Relaxed structures from a DFT study of 4H-SiC (P63mc) with As on 2.08% of the Si sites (1.0×10²¹ cm⁻³); periodic array of neutral dopants, site beside 4 C (quasi-cubic), at the undoped r2SCAN lattice

They can include metastable forms, forms that only their symmetry keeps from distorting, and reference structures, such as a clean host or a free molecule. Many lattices were held, and may come from another functional.

A doped cell (1 As, 48 C and 47 Si atoms), relaxed in r2SCAN on the undoped crystal's lattice:
96
Lattice="0 0 -10.0772 -9.2335 -5.3309 0 -9.2335 5.3309 0" pbc="T T T"
Si -4.62 -2.667 -10.075
Si -10.776 -2.637 -10.069
Si -7.691 -2.637 -10.069
Si -15.363 -0.011 -10.069
Si -12.311 0 -10.076
Si -9.233 0.003 -10.075
Si -6.156 0 -10.076
Si -3.104 -0.011 -10.069
As 0 0 -10.071
Si -10.795 2.648 -10.069
Si -7.672 2.648 -10.069
Si -4.614 2.664 -10.075
C -10.773 -2.665 -8.187
C -7.694 -2.665 -8.187
C -4.617 -2.666 -8.189
C -15.389 0 -8.187
C -12.311 0 -8.189
C -9.233 0.001 -8.189
C -6.156 0 -8.189
C -3.078 0 -8.187
C -10.773 2.665 -8.187
C -7.694 2.665 -8.187
C -4.616 2.665 -8.189
C 0 0 -8.14
Si -6.154 -3.553 -7.556
Si -13.846 -0.89 -7.556
Si -10.773 -0.884 -7.556
Si -7.694 -0.884 -7.556
Si -4.621 -0.89 -7.556
Si -12.315 1.774 -7.556
Si -9.233 1.775 -7.556
Si -6.152 1.774 -7.556
Si -3.08 1.778 -7.556
Si -9.233 -3.529 -7.542
Si -1.561 -0.901 -7.542
Si -7.673 4.43 -7.542
C -9.233 -3.553 -5.658
C -6.156 -3.554 -5.663
C -13.849 -0.889 -5.664
C -10.772 -0.887 -5.664
C -7.695 -0.887 -5.664
C -4.618 -0.889 -5.664
C -1.539 -0.889 -5.658
C -12.313 1.776 -5.664
C -9.233 1.778 -5.663
C -6.154 1.776 -5.664
C -3.077 1.777 -5.663
C -7.694 4.442 -5.658
Si -10.774 -2.661 -5.039
Si -7.692 -2.661 -5.039
Si -4.617 -2.665 -5.039
Si -15.385 0 -5.039
Si -12.311 0 -5.039
Si -9.233 0 -5.039
Si -6.156 0 -5.039
Si -3.082 0 -5.039
Si 0 0 -5.039
Si -10.775 2.662 -5.039
Si -7.692 2.662 -5.039
Si -4.617 2.665 -5.039
C -10.772 -2.663 -3.152
C -7.695 -2.663 -3.152
C -4.617 -2.666 -3.15
C -15.387 -0.001 -3.152
C -12.311 0 -3.15
C -9.233 0.001 -3.15
C -6.156 0 -3.15
C -3.08 -0.001 -3.152
C -10.775 2.664 -3.152
C -7.692 2.664 -3.152
C -4.616 2.665 -3.15
C 0 0 -3.142
Si -7.685 -4.437 -2.546
Si -12.313 -1.777 -2.522
Si -9.233 -1.774 -2.524
Si -6.154 -1.777 -2.522
Si -3.08 -1.778 -2.524
Si -13.849 0.889 -2.522
Si -10.772 0.887 -2.522
Si -7.695 0.887 -2.522
Si -4.618 0.889 -2.522
Si -1.549 0.894 -2.546
Si -9.233 3.543 -2.546
Si -6.153 3.553 -2.524
C -7.659 -4.422 -0.637
C -12.313 -1.776 -0.626
C -9.233 -1.776 -0.626
C -6.154 -1.776 -0.626
C -3.079 -1.778 -0.626
C -13.848 0.889 -0.626
C -10.773 0.887 -0.626
C -7.694 0.887 -0.626
C -4.618 0.889 -0.626
C -1.575 0.909 -0.637
C -9.233 3.513 -0.637
C -6.154 3.553 -0.626

A doped cell (1 As, 48 C and 47 Si atoms), relaxed in r2SCAN on the undoped crystal's lattice:
96
Lattice="0 0 -10.0772 -9.2335 -5.3309 0 -9.2335 5.3309 0" pbc="T T T"
C -9.195 -5.309 -8.203
C -10.772 -2.665 -8.188
C -7.692 -2.664 -8.19
C -4.617 -2.665 -8.188
C -15.387 0.002 -8.19
C -12.311 -0.003 -8.19
C -9.234 -0.003 -8.19
C -6.158 0.002 -8.19
C -3.116 0.022 -8.203
C -10.772 2.621 -8.203
C -7.695 2.665 -8.188
C -4.619 2.667 -8.19
Si -6.157 -3.555 -7.557
Si -12.317 -3.526 -7.552
Si -9.228 -3.526 -7.552
Si -16.901 -0.898 -7.552
Si -13.85 -0.888 -7.558
Si -10.772 -0.887 -7.557
Si -7.695 -0.888 -7.558
Si -4.644 -0.898 -7.552
As -1.539 -0.888 -7.563
Si -12.333 1.758 -7.552
Si -9.212 1.758 -7.552
Si -6.154 1.776 -7.557
C -12.311 -3.553 -5.663
C -9.234 -3.553 -5.663
C -6.155 -3.554 -5.663
C -13.85 -0.888 -5.664
C -10.772 -0.889 -5.663
C -7.695 -0.888 -5.664
C -4.618 -0.889 -5.663
C -12.313 1.777 -5.663
C -9.232 1.777 -5.663
C -6.156 1.777 -5.663
C -7.694 4.442 -5.663
C -1.539 -0.888 -5.624
Si -9.21 -5.318 -5.025
Si -10.772 -2.663 -5.034
Si -7.691 -2.663 -5.037
Si -4.619 -2.667 -5.034
Si -15.385 0.002 -5.037
Si -12.312 -0.004 -5.037
Si -9.233 -0.004 -5.037
Si -6.159 0.002 -5.037
Si -3.101 0.013 -5.025
Si -10.772 2.639 -5.025
Si -7.692 2.664 -5.034
Si -4.62 2.668 -5.037
C -7.695 -2.665 -3.15
C -15.389 -0.001 -3.15
C -12.312 0 -3.15
C -9.233 0 -3.15
C -6.156 -0.001 -3.15
C -4.616 2.666 -3.15
C -10.772 -2.665 -3.149
C -4.617 -2.666 -3.149
C -3.078 0 -3.147
C 0 0 -3.147
C -10.772 2.666 -3.147
C -7.694 2.665 -3.149
Si -10.772 -4.439 -2.521
Si -7.69 -4.44 -2.52
Si -12.312 -1.776 -2.518
Si -9.233 -1.776 -2.518
Si -6.157 -1.777 -2.518
Si -3.081 -1.779 -2.521
Si -13.85 0.887 -2.518
Si -10.772 0.883 -2.52
Si -7.694 0.887 -2.518
Si -4.621 0.891 -2.52
Si -9.23 3.552 -2.521
Si -6.155 3.554 -2.518
C -7.691 -4.441 -0.625
C -12.311 -1.777 -0.624
C -9.234 -1.777 -0.624
C -6.155 -1.777 -0.624
C -3.078 -1.777 -0.624
C -13.85 0.889 -0.624
C -10.772 0.885 -0.625
C -7.695 0.889 -0.624
C -4.62 0.89 -0.625
C -1.539 0.889 -0.624
C -9.233 3.554 -0.624
C -6.156 3.554 -0.624
Si -9.227 -5.328 -0.029
Si -13.851 -2.663 -0.001
Si -10.772 -2.662 0
Si -7.694 -2.663 -0.001
Si -4.62 -2.667 0
Si -15.387 -0.001 -0.001
Si -12.313 -0.002 -0.001
Si -9.231 -0.002 -0.001
Si -6.158 -0.001 -0.001
Si -3.084 0.003 -0.029
Si -10.772 2.659 -0.029
Si -7.692 2.664 0
